Relaxed structures: F-43m CdTe(110) on F-43m ScPdSb(110)

1 cell of CdTe(110) on 1 of ScPdSb(110), with [1-10] along [1-10]; the film is strained by −3.0% and −3.0% in the plane and +3.2% along its normal. The learned potential PET-MAD placed the film on the substrate, for up to three pairs of terminations. DFT then relaxed up to 6 Å on each side of the interface, with the rest of the substrate held and the rest of the film rigid, and the same atoms of each slab alone.

The interface (10 Cd, 10 Pd, 10 Sb, 10 Sc and 10 Te atoms), relaxed in r2SCAN+rVV10:
50
Lattice="4.4745 0 0 0 6.3279 0 0 0 57.6" pbc="T T F"
Sb 2.245 6.231 6.667
Pd 0.005 1.503 6.932
Sc 2.242 3.106 6.952
Sc 0.003 6.318 9.026
Sb 0.001 3.171 9.053
Pd 2.237 4.744 9.088
Sb 2.237 0 11.294
Pd 0 1.582 11.294
Sc 2.237 3.164 11.294
Sc 0 0 13.531
Sb 0 3.164 13.531
Pd 2.237 4.746 13.531
Sb 2.237 0 15.768
Pd 0 1.582 15.768
Sc 2.237 3.164 15.768
Sc 0 0 18.006
Sb 0 3.164 18.006
Pd 2.237 4.746 18.006
Sb 2.237 0 20.243
Pd 0 1.582 20.243
Sc 2.237 3.164 20.243
Sb 4.473 3.166 22.474
Pd 2.236 4.748 22.476
Sc 4.474 6.324 22.47
Sb 2.235 0.022 24.688
Pd 4.472 1.567 24.702
Sc 2.235 3.171 24.723
Sc 4.472 0.016 26.935
Sb 4.472 3.217 26.893
Pd 2.234 4.794 26.853
Te 2.231 6.316 29.17
Cd 4.467 1.935 29.343
Cd 2.227 4.952 31.629
Te 4.465 3.265 31.745
Te 2.227 0.04 34.073
Cd 4.464 1.709 34.074
Te 4.465 3.204 36.456
Cd 2.227 4.873 36.456
Te 2.227 0.04 38.838
Cd 4.464 1.709 38.839
Te 4.465 3.204 41.221
Cd 2.227 4.873 41.221
Te 2.227 0.04 43.603
Cd 4.464 1.709 43.604
Te 4.465 3.204 45.986
Cd 2.227 4.873 45.987
Te 2.225 0.111 48.297
Cd 4.463 1.806 48.464
Cd 2.228 4.393 50.141
Te 4.466 3.029 50.981

The slab of F-43m ScPdSb(110) alone (10 Pd, 10 Sb and 10 Sc atoms), relaxed in r2SCAN+rVV10:
30
Lattice="4.4745 0 0 0 6.3279 0 0 0 33.6" pbc="T T F"
Sb 2.245 6.231 6.589
Pd 0.005 1.503 6.854
Sc 2.242 3.106 6.874
Sc 0.003 6.318 8.948
Sb 0.001 3.171 8.975
Pd 2.237 4.744 9.01
Sb 2.237 0 11.216
Pd 0 1.582 11.216
Sc 2.237 3.164 11.216
Sc 0 0 13.453
Sb 0 3.164 13.453
Pd 2.237 4.746 13.453
Sb 2.237 0 15.69
Pd 0 1.582 15.69
Sc 2.237 3.164 15.69
Sc 0 0 17.927
Sb 0 3.164 17.927
Pd 2.237 4.746 17.927
Sb 2.237 0 20.165
Pd 0 1.582 20.165
Sc 2.237 3.164 20.165
Sb 0 3.163 22.398
Pd 2.237 4.748 22.398
Sc 0 6.312 22.387
Sb 2.237 0.011 24.627
Pd 0 1.542 24.593
Sc 2.238 3.148 24.664
Pd 2.237 4.692 26.713
Sc 0 6.257 26.745
Sb 0 3.04 27.002

The strained slab of F-43m CdTe(110) alone (10 Cd and 10 Te atoms), relaxed in r2SCAN+rVV10:
20
Lattice="4.4745 0 0 0 6.3279 0 0 0 35.84" pbc="T T F"
Te 2.225 6.226 6.967
Cd 4.462 1.263 7.813
Cd 2.224 5.001 9.484
Te 4.461 3.306 9.655
Te 2.225 0.068 11.964
Cd 4.461 1.737 11.965
Te 4.462 3.232 14.347
Cd 2.224 4.901 14.348
Te 2.225 0.068 16.73
Cd 4.461 1.737 16.73
Te 4.462 3.232 19.112
Cd 2.224 4.901 19.113
Te 2.225 0.068 21.495
Cd 4.461 1.737 21.496
Te 4.462 3.232 23.878
Cd 2.224 4.901 23.878
Te 2.222 0.139 26.189
Cd 4.46 1.834 26.356
Cd 2.225 4.421 28.032
Te 4.463 3.057 28.873
